Relaxed crystal structures

BAs (F-43m), relaxed in HSEsol:
{"group": "F-43m", "cell": {"a": 4.747}, "sites": [["B", "4a", 0, 0, 0], ["As", "4c", 0.25, 0.25, 0.25]]}
